Relaxed surfaces of PdTe2 (P-3m1)

Miller indices refer to the conventional cell with roughly a = 4.0 Å, c = 5.2 Å. A slab's termination, or an adsorbate's site, needn't be the most stable one. Unless it was free, the lattice is the bulk crystal's, which may come from another functional.

A (0001) slab (2 Pd and 4 Te atoms), relaxed in r2SCAN:
6
Lattice="4.0517 0 0 -2.0259 3.5089 0 0 0 22.1832" pbc="T T F"
Te 2.026 1.17 7.071
Pd 0 0 8.453
Te 0 2.339 9.799
Te 2.026 1.17 12.384
Pd 0 0 13.73
Te 0 2.339 15.112

A (0001) slab with O added as an adsorbate (1 O, 6 Pd and 12 Te atoms), relaxed in r2SCAN with the first 9 atoms held:
19
Lattice="0 7.0178 0 -6.0776 3.5089 0 0 0 22.1832" pbc="T T F"
Te -2.026 1.17 5.821
Te -4.052 4.679 5.821
Te 0 4.679 5.821
Pd 0 0 7.203
Pd -2.026 3.509 7.203
Pd -4.052 7.018 7.203
Te -4.052 2.339 8.549
Te 0 2.339 8.549
Te -2.026 5.848 8.549
Te -1.848 1.067 10.899
Te -3.899 4.705 11.305
Te -6.024 8.042 11.305
Pd -1.991 3.344 12.547
Pd -6.023 3.478 12.454
Pd -3.892 7.07 12.547
Te -4.05 2.338 13.87
Te -0.262 2.077 14.06
Te -1.929 6.206 14.06
O -1.527 0.882 15.112

A (0001) slab with O added as an adsorbate (1 O, 6 Pd and 12 Te atoms), relaxed in r2SCAN with the first 9 atoms held:
19
Lattice="0 7.0178 0 -6.0776 3.5089 0 0 0 22.1832" pbc="T T F"
Te -2.026 1.17 5.821
Te -4.052 4.679 5.821
Te 0 4.679 5.821
Pd 0 0 7.203
Pd -2.026 3.509 7.203
Pd -4.052 7.018 7.203
Te -4.052 2.339 8.549
Te 0 2.339 8.549
Te -2.026 5.848 8.549
Te -0.227 4.81 10.962
Te -4.119 4.779 11.21
Te -2.146 8.195 11.21
Pd -4.249 7.132 12.408
Pd -2.092 3.568 12.473
Pd -0.085 7.045 12.473
Te -0.07 2.426 13.816
Te -4.162 9.374 13.816
Te -1.673 5.644 14.123
O -0.27 4.834 15.09

A (0001) slab (6 Pd and 12 Te atoms), relaxed in r2SCAN with the first 9 atoms held:
18
Lattice="0 7.0178 0 -6.0776 3.5089 0 0 0 22.1832" pbc="T T F"
Te -2.026 1.17 5.821
Te -4.052 4.679 5.821
Te 0 4.679 5.821
Pd 0 0 7.203
Pd -2.026 3.509 7.203
Pd -4.052 7.018 7.203
Te -4.052 2.339 8.549
Te 0 2.339 8.549
Te -2.026 5.848 8.549
Te -2.031 1.172 11.169
Te -4.057 4.681 11.168
Te -0.005 4.681 11.168
Pd -0.005 0.003 12.513
Pd -2.03 3.511 12.513
Pd -4.056 7.02 12.513
Te -4.054 2.341 13.896
Te -0.004 2.341 13.896
Te -2.029 5.85 13.896

A (0001) slab with O2H added as an adsorbate (1 H, 2 O, 6 Pd and 12 Te atoms), relaxed in r2SCAN with the first 9 atoms held:
21
Lattice="0 7.0178 0 -6.0776 3.5089 0 0 0 22.1832" pbc="T T F"
Te -2.026 1.17 5.821
Te -4.052 4.679 5.821
Te 0 4.679 5.821
Pd 0 0 7.203
Pd -2.026 3.509 7.203
Pd -4.052 7.018 7.203
Te -4.052 2.339 8.549
Te 0 2.339 8.549
Te -2.026 5.848 8.549
Te -2.038 7.994 11.026
Te -4.025 4.619 11.216
Te -0.029 4.622 11.234
Pd -2.037 3.388 12.459
Pd -4.041 6.989 12.536
Pd -0.017 6.993 12.518
Te -4.05 2.341 13.865
Te -0.019 2.328 13.862
Te -2.023 5.969 14.003
O -2.24 7.447 15.459
H -0.622 0.844 16.337
O -1.302 7.195 16.525

A (0001) slab with O2H added as an adsorbate (1 H, 2 O, 6 Pd and 12 Te atoms), relaxed in r2SCAN with the first 9 atoms held:
21
Lattice="0 7.0178 0 -6.0776 3.5089 0 0 0 22.1832" pbc="T T F"
Te -2.026 1.17 5.821
Te -4.052 4.679 5.821
Te 0 4.679 5.821
Pd 0 0 7.203
Pd -2.026 3.509 7.203
Pd -4.052 7.018 7.203
Te -4.052 2.339 8.549
Te 0 2.339 8.549
Te -2.026 5.848 8.549
Te -1.917 1.219 11.058
Te -4.06 4.721 11.198
Te -6.036 8.172 11.197
Pd -2.028 3.505 12.508
Pd -3.973 7.06 12.487
Pd -6.075 10.523 12.54
Te -4.046 2.343 13.872
Te -0.053 2.329 13.921
Te -2.031 5.817 13.863
O -0.634 2.131 15.918
O -1.696 1.171 16.097
H -1.215 7.461 16.517
